Relaxed structures: Ra2LaOsO6

One point defect at a time was put into Ra2LaOsO6: O vacancy; Ra vacancy; Cu interstitial. The perfect cell has 30 atoms. Its lattice was held, and the atoms relaxed.

A neutral O vacancy in Ra2LaOsO6 (Fm-3m), 30-atom cell, spin-polarized, not the ground state, relaxed in r2SCAN:
29
Lattice="0 -4.3376 -4.3376 0 -4.3376 4.3376 -13.0128 -4.3376 0" pbc="T T T"
O -8.776 -8.675 -2.373
O -4.33 -4.338 -2.359
Ra -10.852 -6.506 -2.169
Ra -6.48 -6.506 -2.169
Ra -2.175 -6.506 -2.169
O -12.943 -8.675 -1.998
O -8.776 -11.048 0
O -12.943 -10.673 0
Os -12.968 -8.675 0
O -11.009 -8.675 0
La -8.679 -8.675 0
O -6.317 -8.675 0
Os -4.339 -8.675 0
O -2.324 -8.675 0
La -0.069 -8.675 0
O -12.943 -6.677 0
O -4.33 -6.697 0
O -8.776 -6.303 0
Os -8.713 -4.338 0
O -6.686 -4.338 0
La -4.315 -4.338 0
O -1.932 -4.338 0
O -4.33 -1.978 0
O -12.943 -8.675 1.998
Ra -10.852 -6.506 2.169
Ra -6.48 -6.506 2.169
Ra -2.175 -6.506 2.169
O -8.776 -8.675 2.373
O -4.33 -4.338 2.359

A neutral Ra vacancy in Ra2LaOsO6 (Fm-3m), 30-atom cell, spin-polarized, not the ground state, relaxed in r2SCAN:
{"group": "I-4m2", "cell": {"a": 6.134, "c": 26.026}, "sites": [["La", "2b", 0, 0, 0.5], ["La", "4e", 0, 0, 0.1709], ["O", "4e", 0, 0, 0.0757], ["O", "4e", 0, 0, 0.2622], ["O", "4e", 0, 0, 0.4097], ["O", "8g", 0.2257, 0.2257, 0], ["O", "16j", 0.2176, 0.2316, 0.3372], ["Os", "2a", 0, 0, 0], ["Os", "4e", 0, 0, 0.3343], ["Ra", "2c", 0, 0.5, 0.25], ["Ra", "4f", 0, 0.5, 0.0835], ["Ra", "4f", 0, 0.5, 0.5869]]}

A neutral Cu interstitial in Ra2LaOsO6 (Fm-3m), 30-atom cell, spin-polarized, not the ground state, relaxed in r2SCAN:
{"group": "C2/m", "cell": {"a": 8.675, "b": 8.675, "c": 13.717, "beta": 108.43}, "sites": [["Cu", "2c", 0, 0, 0.5], ["La", "2b", 0, 0.5, 0], ["La", "4i", 0.1545, 0, 0.3282], ["O", "4g", 0, 0.2275, 0], ["O", "4i", 0.0703, 0, 0.1512], ["O", "4i", 0.0707, 0.5, 0.67], ["O", "4i", 0.0884, 0.5, 0.18], ["O", "4i", 0.1086, 0, 0.662], ["O", "4i", 0.229, 0, 0.0029], ["O", "4i", 0.2447, 0.5, 0.4859], ["O", "8j", 0.1603, 0.2728, 0.3323], ["Os", "2a", 0, 0, 0], ["Os", "4i", 0.1605, 0.5, 0.3305], ["Ra", "4h", 0, 0.2989, 0.5], ["Ra", "8j", 0.1715, 0.2527, 0.8354]]}

A neutral Cu interstitial in Ra2LaOsO6 (Fm-3m), 30-atom cell, spin-polarized, not the ground state, relaxed in PBEsol:
{"group": "C2/m", "cell": {"a": 8.607, "b": 8.607, "c": 13.61, "beta": 108.43}, "sites": [["Cu", "2c", 0, 0, 0.5], ["La", "2b", 0, 0.5, 0], ["La", "4i", 0.1539, 0, 0.3283], ["O", "4g", 0, 0.2283, 0], ["O", "4i", 0.071, 0.5, 0.6694], ["O", "4i", 0.0711, 0, 0.1517], ["O", "4i", 0.0875, 0.5, 0.1799], ["O", "4i", 0.1098, 0, 0.6633], ["O", "4i", 0.2297, 0, 0.0026], ["O", "4i", 0.2449, 0.5, 0.4858], ["O", "8j", 0.1597, 0.2719, 0.332], ["Os", "2a", 0, 0, 0], ["Os", "4i", 0.1593, 0.5, 0.3303], ["Ra", "4h", 0, 0.2999, 0.5], ["Ra", "8j", 0.172, 0.2521, 0.8358]]}
